Relaxed point defects in OCs2 (R-3m)

Each is one defect in a periodic cell, named by the atoms that it adds and removes. Nearby atoms may have rearranged, and its site needn't be the most stable one. Unless it was free, the lattice is the bulk crystal's, which may come from another functional.

O in place of one Cs atom (Cs31O17, charge -1), loosely relaxed in r2SCAN+rVV10:
48
Lattice="8.184 -4.725 -7.1547 0 9.4501 -7.1547 8.184 4.725 7.1547" pbc="T T T"
O 8.191 4.71 -14.205
Cs 8.214 -0.242 -8.759
Cs 12.509 7.178 -8.77
Cs 3.791 7.265 -8.787
Cs 10.213 3.542 -8.611
Cs 8.268 6.955 -8.551
Cs 6.309 3.547 -8.517
O 5.718 6.165 -7.462
O 8.278 1.955 -7.35
O 10.62 6.012 -7.387
O 6.153 -1.252 -7.051
O 4.133 2.341 -7.085
O 2.006 5.944 -7.107
O 8.224 9.441 -7.129
O 12.336 9.46 -7.072
O 6.742 5.586 -6.515
Cs 6.29 1.225 -5.584
Cs 10.224 1.184 -5.607
Cs 4.161 4.739 -5.566
Cs 12.247 4.722 -5.619
Cs 10.249 8.095 -5.624
Cs 6.163 8.236 -5.587
Cs 8.205 -2.37 -5.489
Cs 14.321 8.242 -5.496
Cs 2.069 8.264 -5.515
Cs 8.229 4.715 -1.645
Cs 6.155 1.102 -1.526
Cs 10.285 1.115 -1.517
Cs 2.015 1.192 -1.499
Cs 14.345 1.163 -1.487
Cs 4.079 4.7 -1.531
Cs 12.366 4.727 -1.497
Cs 6.169 8.288 -1.537
Cs 10.33 8.297 -1.509
Cs 8.167 11.82 -1.496
O 6.183 3.516 -0.056
O 4.033 0.026 0.02
O 10.259 3.526 -0.03
O 4.18 7.04 -0.008
O 8.246 7.07 -0.032
O 2.091 3.457 0.09
O 6.233 10.618 0.093
Cs 8.219 2.345 1.529
Cs 6.195 5.865 1.534
Cs 10.263 5.868 1.55
Cs 4.152 2.333 1.563
Cs 12.273 2.339 1.588
Cs 8.238 9.406 1.589
